Relaxed structures: IrGe on In2AsP(001)

The contact is strained to fit the semiconductor's face, in one or more orientations, and the learned potential PET-MAD chose the terminations. DFT then relaxed each cell, with the semiconductor's middle held.

A periodic cell with two interfaces (As25Ge34In51Ir32P21), relaxed in r2SCAN:
163
Lattice="-8.4947 4.2479 0 -4.2473 -8.4958 0 0.5656 -1.022 41.5521" pbc="T T T"
As -10.618 -4.248 0
As -6.371 -4.248 0
As -2.124 -4.248 0
As -6.371 0 0
As -2.124 0 0
In -6.371 -6.372 1.548
In -10.618 -2.124 1.548
In -6.371 -2.124 1.548
In -2.124 -2.124 1.548
In -6.371 2.124 1.548
P -8.495 -6.372 3.001
P -4.247 -6.372 3.001
P -8.495 -2.124 3.001
P -4.247 -2.124 3.001
P -8.495 2.124 3.001
In -4.247 -8.496 4.454
In -8.495 -4.248 4.454
In -4.247 -4.248 4.454
In -8.495 0 4.454
In -4.247 0 4.454
As -10.618 -4.248 6.001
As -6.371 -4.248 6.001
As -2.124 -4.248 6.001
As -6.371 0 6.001
As -2.124 0 6.001
In -6.359 -6.373 7.54
In -6.325 -2.12 7.541
In -2.122 -2.125 7.547
In -10.676 -2.132 7.551
In -6.357 2.136 7.583
P -8.497 -2.171 8.888
P -8.437 -6.445 9.017
P -4.221 -2.133 9.037
P -8.517 2.228 8.998
P -4.293 -6.32 9.059
In -8.53 -0.012 10.23
In -8.387 -4.27 10.364
In -4.399 -8.403 10.567
In -4.276 -4.212 10.568
In -4.138 -0.053 10.558
As -10.571 -4.348 11.768
As -6.448 -0.059 11.794
As -2.008 -4.207 11.924
As -6.435 -4.059 12.152
As -2.185 0.065 12.367
In -10.169 -2.23 13.229
In -6.861 2.071 13.252
In -1.264 -2.246 13.602
In -6.543 -1.841 13.726
In -6.674 -6.051 13.883
P -4.066 -6.493 14.305
Ge -5.367 1.493 15.344
Ge -3.208 -4.741 15.45
Ge -9.643 -3.466 15.623
Ge -3.454 -1.352 15.809
Ir -7.974 -5.303 16.242
Ir -1.662 -3.043 16.179
Ir -5.877 -1.116 16.211
Ir -3.713 -7.534 16.385
Ge -8.165 2.793 16.586
Ge -6.095 -3.586 16.653
Ge -8.207 -0.25 16.752
Ge -5.959 -6.589 16.934
Ir -8.259 -2.685 17.614
Ir -1.913 -0.553 17.581
Ir -6.186 1.542 17.616
Ir -4.059 -4.842 17.702
Ge -10.781 -2.462 18.135
Ge -4.484 -0.321 18.14
Ge -9.218 -4.895 18.385
Ge -2.825 -2.775 18.431
Ir -7.493 -6.799 18.924
Ir -11.729 -4.698 18.961
Ir -5.359 -2.546 18.96
Ir -9.625 -0.446 18.981
Ge -7.77 1.197 19.442
Ge -5.65 -5.141 19.534
Ge -5.436 -8.053 19.774
Ge -7.569 -1.664 19.787
Ir -3.573 -6.356 20.38
Ir -7.816 -4.247 20.366
Ir -1.425 -2.15 20.394
Ir -5.702 0.016 20.356
Ge -10.359 -4.014 20.915
Ge -3.945 -1.912 20.898
Ge -8.75 -6.455 21.126
Ge -2.338 -4.339 21.215
Ir -2.758 0.145 21.638
Ir -4.854 -4.093 21.733
Ir -9.125 -1.983 21.705
Ir -7.065 2.276 21.668
Ge -5.128 -6.692 22.302
Ge -7.231 -0.295 22.294
Ge -6.994 -3.132 22.562
Ge -0.778 -1.09 22.639
Ir -7.341 -5.797 23.02
Ir -11.601 -3.702 23.122
Ir -5.123 -1.498 23.095
Ir -9.444 0.536 23.172
Ge -9.844 -5.615 23.564
Ge -3.486 -3.48 23.772
Ge -3.836 0.462 23.931
Ge -10.441 -1.654 24.068
Ir -8.682 -3.535 24.218
Ir -4.443 -5.772 24.506
Ir -6.483 0.708 24.48
Ir -2.166 -1.453 24.642
Ge -4.63 -8.208 25.2
Ge -6.695 -4.626 25.285
Ge -6.378 -1.658 25.334
Ge -8.635 1.558 25.444
Ir -8.687 -0.958 25.656
Ir -11.032 -5.18 25.775
Ir -6.895 -7.106 25.897
Ir -4.647 -3.223 25.895
Ge -5.036 1.586 26.239
Ge -9.326 -3.364 26.531
In -2.335 -4.194 26.903
In -4.875 -5.68 27.241
In -3.443 -1.074 27.222
In -7.921 -5.023 28.211
In -7.916 -1.149 28.206
In -7.771 3.301 28.19
As -1.63 -1.072 29.339
As -5.548 -0.973 29.307
As -10.216 -1.046 29.479
As -5.733 -5.291 29.669
As -10 -5.342 29.817
In -1.539 -3.165 31.017
In -5.699 -3.008 31.024
In -5.843 -7.525 31.052
In -10.074 -3.102 31.176
In -5.805 0.92 31.157
P -7.86 -3.111 32.498
P -3.634 -3.125 32.537
P -7.954 1.07 32.543
P -3.733 -7.417 32.558
P -3.668 1.06 32.57
In -7.92 -5.257 33.972
In -3.693 -5.265 33.989
In -7.932 -1.034 34.01
In -3.673 -1.04 34.027
In -7.926 3.2 34.001
As -10.053 -5.27 35.551
As -5.805 -5.27 35.551
As -10.053 -1.022 35.551
As -5.805 -1.022 35.551
As -1.558 -1.022 35.551
In -5.805 -7.394 37.099
In -10.053 -3.146 37.099
In -5.805 -3.146 37.099
In -1.558 -3.146 37.099
In -5.805 1.102 37.099
P -3.682 -7.394 38.552
P -7.929 -3.146 38.552
P -3.682 -3.146 38.552
P -7.929 1.102 38.552
P -3.682 1.102 38.552
In -7.929 -5.27 40.005
In -3.682 -5.27 40.005
In -7.929 -1.022 40.005
In -3.682 -1.022 40.005
In -7.929 3.226 40.005

A periodic cell with two interfaces (As25Ge60In55Ir50P24), relaxed in r2SCAN:
214
Lattice="8.4947 4.2479 0 -8.4947 8.4958 0 5.5306 -1.2045 43.2424" pbc="T T T"
As -2.124 4.248 0
As 2.124 4.248 0
As 6.371 4.248 0
As -6.371 8.496 0
As -2.124 8.496 0
As 2.124 8.496 0
In 2.124 2.124 1.548
In -2.124 6.372 1.548
In 2.124 6.372 1.548
In 6.371 6.372 1.548
In -2.124 10.62 1.548
In 2.124 10.62 1.548
P 0 2.124 3.001
P 4.247 2.124 3.001
P -4.247 6.372 3.001
P 0 6.372 3.001
P 4.247 6.372 3.001
P 0 10.62 3.001
In 0 4.248 4.454
In 4.247 4.248 4.454
In 8.495 4.248 4.454
In -4.247 8.496 4.454
In 0 8.496 4.454
In 4.247 8.496 4.454
As -2.124 4.248 6.001
As 2.124 4.248 6.001
As 6.371 4.248 6.001
As -6.371 8.496 6.001
As -2.124 8.496 6.001
As 2.124 8.496 6.001
In 2.059 2.135 7.528
In 6.366 6.348 7.503
In -2.188 10.626 7.514
In -2.082 6.387 7.562
In 2.074 6.379 7.597
In 2.184 10.6 7.568
P 4.272 6.448 8.942
P -0.055 10.537 8.913
P -0.059 2.079 9.002
P 4.177 2.17 8.985
P -0.031 6.313 9.132
P -4.156 6.392 9.076
In 8.98 4.143 10.238
In 4.16 4.366 10.354
In -0.568 4.138 10.536
In 4.957 8.424 10.519
In -0.137 8.481 10.529
In -4.469 8.563 10.456
In 2.351 9.528 11.627
Ir -6.412 7.949 12.277
Ge 2.401 4.952 12.377
Ge 2.035 1.795 12.629
Ge -1.857 8.823 12.614
Ge 5.141 3.647 12.715
Ir 0.458 3.526 12.957
Ir 4.351 1.115 13.065
Ge 7.242 6.302 13.306
Ge 4.476 7.56 13.3
Ge 0.132 11.4 13.342
Ge -1.109 5.272 13.596
Ge -4.43 7.277 13.62
Ge 1.093 7.987 13.599
Ir 6.582 2.288 14.345
Ir 3.135 3.49 14.355
Ir 5.478 5.392 14.411
Ir 2.643 6.302 14.412
Ir -1.098 7.46 14.529
Ir 2.006 10.368 14.464
Ir -3.351 5.359 14.588
Ge 1.036 2.69 15.407
Ge 4.452 1.719 15.556
Ge 3.094 8.494 15.602
Ge -0.215 9.511 15.646
Ge 6.308 7.804 15.847
Ge 7.1 4.212 16.033
Ge 0.46 5.964 16.105
Ge 3.734 5.09 16.327
Ge 2.103 12.049 16.272
Ge -2.964 7.018 16.422
Ir 9.049 5.202 17.088
Ir 6.489 2.033 17.203
Ir -0.177 3.79 17.213
Ir 2.912 2.934 17.259
Ir 5.843 5.928 17.301
Ir 2.385 6.921 17.336
Ir -0.794 7.742 17.329
Ir 1.57 9.786 17.304
Ir -4.398 8.722 17.383
Ir 4.738 8.975 17.416
Ge 8.552 2.992 18.266
Ge 5.083 3.717 18.366
Ge 1.757 4.771 18.416
Ge -1.593 5.523 18.35
Ge 3.486 10.775 18.468
Ge 7.702 6.394 19.025
Ge 2.526 1.318 19.073
Ge 4.325 7.222 19.09
Ge 0.972 8.152 19.087
Ge -2.461 8.894 19.09
Ir 6.72 2.606 20.031
Ir 3.202 3.527 20.133
Ir -0.108 4.348 20.097
Ir 9.016 4.627 20.076
Ir 5.673 5.453 20.091
Ir -1.052 7.183 20.135
Ir 1.551 10.351 20.13
Ir 2.269 6.397 20.177
Ir -4.566 8.121 20.232
Ir 5.009 9.467 20.161
Ge 4.625 1.83 21.211
Ge 1.181 2.558 21.166
Ge 6.347 7.704 21.184
Ge 2.929 8.617 21.199
Ge -0.437 9.378 21.189
Ge 7.174 4.244 21.83
Ge 10.532 3.483 21.937
Ge 3.776 5.169 21.904
Ge 0.416 5.986 21.899
Ge -3.005 6.92 21.899
Ir 6.557 2.047 22.86
Ir -0.222 3.791 22.932
Ir 5.88 6.008 22.895
Ir 4.779 8.943 22.936
Ir 4.077 0.148 23.024
Ir 2.97 2.96 22.973
Ir 9.144 5.222 22.988
Ir 2.433 6.935 22.991
Ir -0.925 7.735 22.965
Ir 1.403 9.766 22.977
Ge 5.095 3.745 23.949
Ge 8.559 3.029 24.034
Ge -1.626 5.539 23.954
Ge 1.729 4.744 24.084
Ge 3.452 10.634 24.095
Ge 4.419 7.228 24.624
Ge -2.474 8.919 24.636
Ge 7.648 6.457 24.699
Ge 2.467 1.291 24.776
Ge 0.937 8.077 24.751
Ir 6.703 2.6 25.711
Ir 5.652 5.387 25.741
Ir 2.405 6.339 25.848
Ir -1.154 7.177 25.843
Ir 5.127 9.429 25.814
Ir 1.51 10.363 25.824
Ir 3.114 3.516 25.884
Ir -0.272 4.368 25.854
Ir 8.778 4.665 25.943
Ir -4.501 8.051 25.886
Ge 4.595 1.812 26.67
Ge 3.023 8.566 26.679
Ge -0.588 9.328 26.809
Ge 1.077 2.616 26.952
Ge 6.248 7.573 26.953
Ge 10.544 3.831 27.371
Ge 0.473 6.078 27.4
Ge -2.986 6.88 27.492
Ge 6.894 4.212 27.564
Ge 3.904 5.214 27.551
As 1.343 9.579 28.351
In 5.396 6.95 29.444
In 5.667 2.525 29.558
In 1.279 2.746 29.615
In 1.151 7.124 29.741
In -2.911 8.054 29.821
In 9.925 3.329 29.92
As 3.464 3.081 31.099
As 7.565 7.242 31.097
As 3.382 7.32 31.144
As 7.686 3.066 31.273
As -0.874 7.357 31.353
As 3.552 11.615 31.374
In -0.879 5.107 32.735
In 3.381 5.176 32.713
In 3.412 1.048 32.822
In 7.622 5.214 32.789
In 3.443 9.408 32.795
In 7.759 0.984 32.879
P 1.264 5.164 34.187
P 5.487 5.181 34.219
P 9.76 5.211 34.241
P 5.561 0.968 34.252
P 1.362 9.43 34.302
P 5.55 9.4 34.251
In 1.281 3.072 35.693
In 5.531 3.072 35.7
In 9.786 3.088 35.7
In -2.963 7.316 35.678
In 1.285 7.268 35.689
In 5.527 7.282 35.699
As 3.407 3.043 37.241
As 7.654 3.043 37.241
As 11.902 3.043 37.241
As -0.84 7.291 37.241
As 3.407 7.291 37.241
As 7.654 7.291 37.241
In 3.407 0.92 38.79
In 7.654 0.92 38.79
In -0.84 5.167 38.79
In 3.407 5.167 38.79
In 7.654 5.167 38.79
In 3.407 9.415 38.79
P 5.531 0.92 40.242
P 1.283 5.167 40.242
P 5.531 5.167 40.242
P 9.778 5.167 40.242
P 1.283 9.415 40.242
P 5.531 9.415 40.242
In 1.283 3.043 41.695
In 5.531 3.043 41.695
In 9.778 3.043 41.695
In -2.964 7.291 41.695
In 1.283 7.291 41.695
In 5.531 7.291 41.695

A periodic cell with two interfaces (As30Ge59In61Ir58P24), relaxed in r2SCAN:
232
Lattice="4.2473 8.4958 0 -8.4947 8.4958 0 3.707 1.1582 46.8216" pbc="T T T"
As -2.124 4.248 0
As 2.124 4.248 0
As -6.371 8.496 0
As -2.124 8.496 0
As 2.124 8.496 0
As -2.124 12.744 0
In -2.124 6.372 1.548
In 2.124 6.372 1.548
In -6.371 10.62 1.548
In -2.124 10.62 1.548
In 2.124 10.62 1.548
In -2.124 14.868 1.548
P 0 2.124 3.001
P -4.247 6.372 3.001
P 0 6.372 3.001
P -4.247 10.62 3.001
P 0 10.62 3.001
P -4.247 14.868 3.001
In 0 4.248 4.454
In -4.247 8.496 4.454
In 0 8.496 4.454
In 4.247 8.496 4.454
In -4.247 12.744 4.454
In 0 12.744 4.454
As -2.124 4.248 6.001
As 2.124 4.248 6.001
As -6.371 8.496 6.001
As -2.124 8.496 6.001
As 2.124 8.496 6.001
As -2.124 12.744 6.001
In 2.055 6.365 7.534
In -6.382 10.61 7.542
In -2.14 10.623 7.545
In 2.119 10.628 7.527
In -2.101 6.374 7.583
In -2.085 14.87 7.556
P -4.28 14.864 8.909
P -0.017 2.2 8.973
P -4.263 10.572 9.002
P 0.001 10.567 8.963
P -4.223 6.415 9.07
P 0.007 6.371 9.106
In 4.187 8.506 10.296
In -4.52 12.763 10.324
In 0.034 12.695 10.367
In -0.055 4.228 10.591
In -3.974 8.532 10.597
In 0.159 8.532 10.554
As -6.364 8.55 11.802
As -2.333 12.305 11.818
As 2.328 8.947 12.093
As -2.307 3.918 12.238
As 2.079 4.203 12.256
As -1.85 8.508 12.263
In -2.657 14.741 12.926
In 2.337 6.69 13.392
In -1.747 6.163 13.588
In 0.605 0.979 13.748
In -4.303 11.314 13.684
In -0.426 12.809 13.702
In -1.407 9.758 14.764
Ge 1.226 4.349 15.212
Ge -4.025 14.884 15.226
Ge -4.828 8.153 15.252
Ge 1.982 11.624 15.315
Ir -1.464 14.434 15.584
Ir -2.438 7.481 15.845
Ir -0.094 2.283 15.883
Ir -0.951 5.065 16.016
Ir -4.921 12.624 15.982
Ir 2.101 6.582 16.13
Ir -3.784 10.099 16.082
Ir -0.25 11.745 16.122
Ir -2.864 16.851 16.217
Ge 3.044 8.761 16.739
Ge -3.574 5.564 16.829
Ge -0.142 7.39 16.786
Ge -2.614 12.544 16.815
Ge -6.231 10.707 16.907
Ge -2.944 8.676 17.995
Ge 0.435 10.3 17.952
Ge -2.029 15.324 18
Ge -0.365 3.603 18.058
Ge 2.97 5.229 18.125
Ir -1.978 10.965 18.588
Ir 0.567 5.87 18.665
Ir 3.944 7.548 18.685
Ir -5.373 9.249 18.699
Ir 1.385 12.635 18.659
Ir 2.706 10.113 18.903
Ir -0.69 8.4 19.021
Ir -4.05 6.74 19.084
Ir -3.267 13.498 19.112
Ir 1.835 3.288 19.159
Ge -1.612 5.946 19.869
Ge 1.778 7.685 19.884
Ge 5.175 9.33 19.873
Ge -4.131 11.069 19.878
Ge -0.776 12.754 19.875
Ge -1.478 9.926 20.916
Ge 1.967 11.558 20.929
Ge 1.053 4.86 20.983
Ge 4.501 6.495 20.99
Ge -4.856 8.22 20.977
Ir 0.174 2.411 21.619
Ir -2.364 7.519 21.625
Ir 0.989 9.206 21.64
Ir -1.527 14.303 21.64
Ir -4.932 12.611 21.66
Ir -0.241 11.737 22.117
Ir -1.14 4.935 22.165
Ir 2.309 6.677 22.154
Ir -3.652 10.063 22.163
Ir -2.807 16.838 22.161
Ge 2.36 2.282 22.849
Ge -0.208 7.377 22.847
Ge 3.187 9.107 22.842
Ge 0.644 14.204 22.841
Ge -2.74 12.488 22.854
Ge -0.321 3.395 23.939
Ge 3.074 5.098 23.948
Ge -2.899 8.498 23.939
Ge 0.508 10.2 23.957
Ge -2.026 15.295 23.958
Ir 0.58 5.839 24.628
Ir 3.948 7.524 24.639
Ir -5.364 9.238 24.642
Ir -1.953 10.946 24.642
Ir 1.386 12.624 24.615
Ir -0.731 8.372 25.146
Ir 2.708 10.09 25.148
Ir 1.871 3.29 25.161
Ir -3.241 13.487 25.159
Ir 0.146 15.172 25.183
Ge -1.622 5.941 25.811
Ge 1.763 7.681 25.814
Ge 5.193 9.329 25.83
Ge -0.784 12.801 25.843
Ge -4.153 11.069 25.863
Ge 1.105 4.846 26.907
Ge 4.475 6.557 26.92
Ge -4.915 8.232 26.927
Ge -1.494 9.94 26.921
Ge 1.912 11.652 26.894
Ir 4.417 10.88 27.627
Ir -2.385 7.489 27.665
Ir 1.029 9.187 27.686
Ir 3.635 4.135 27.783
Ir -1.593 14.246 27.78
Ir -1.073 4.94 28.085
Ir -0.252 11.737 28.126
Ir 2.291 6.65 28.161
Ir 5.695 8.324 28.219
Ir -3.67 10.021 28.154
Ge -0.165 7.257 28.677
Ge 3.278 8.966 28.724
Ge 2.377 2.246 28.752
Ge 0.645 14.18 28.849
Ge -2.672 12.324 28.854
Ge -0.255 3.382 29.883
Ge -2.952 8.435 29.943
Ge 0.518 10.311 29.94
Ge 3.013 5.236 29.999
Ge -2.134 15.291 30.032
Ir 1.611 12.667 30.548
Ir -5.276 9.291 30.647
Ir 0.402 5.74 30.665
Ir -1.979 10.88 30.696
Ir 4.031 7.41 30.762
Ir 2.723 9.997 30.933
Ir 1.995 3.313 31.042
Ir -0.66 8.352 30.96
Ir 0.01 15.105 31.207
Ge 1.689 7.688 31.368
Ge 5.198 9.462 31.468
Ge -1.813 6.234 31.623
Ge -4.163 11.249 31.599
Ge -0.54 12.583 31.588
In 4.074 5.991 33.03
In 0.304 4.598 33.11
In -0.951 9.867 33.15
In -4.889 8.649 33.231
In 3.358 10.572 33.541
In -0.305 14.225 33.797
As 5.694 9.53 34.675
As 2.062 5.447 34.824
As -2.92 9.588 34.825
As 1.225 9.723 34.781
As 2.045 13.883 34.807
As -2.63 13.852 34.876
In 1.728 3.201 36.251
In 1.545 7.559 36.313
In -2.6 7.476 36.377
In 5.752 7.537 36.399
In -2.743 11.708 36.391
In 1.56 11.823 36.39
P 3.781 11.755 37.734
P 3.644 7.555 37.84
P -0.578 11.791 37.817
P -0.546 16.003 37.786
P 3.695 3.243 37.89
P -0.514 7.53 37.856
In -0.529 5.362 39.246
In 3.695 5.419 39.271
In -4.786 9.595 39.282
In -0.534 9.667 39.273
In 3.715 9.688 39.262
In -0.552 13.911 39.27
As 1.583 5.406 40.821
As -2.664 9.654 40.821
As 1.583 9.654 40.821
As 5.831 9.654 40.821
As -2.664 13.902 40.821
As 1.583 13.902 40.821
In 1.583 3.282 42.369
In -2.664 7.53 42.369
In 1.583 7.53 42.369
In 5.831 7.53 42.369
In -2.664 11.778 42.369
In 1.583 11.778 42.369
P 3.707 3.282 43.821
P -0.54 7.53 43.821
P 3.707 7.53 43.821
P -0.54 11.778 43.821
P 3.707 11.778 43.821
P -0.54 16.026 43.821
In -0.54 5.406 45.275
In 3.707 5.406 45.275
In -4.788 9.654 45.275
In -0.54 9.654 45.275
In 3.707 9.654 45.275
In -0.54 13.902 45.275
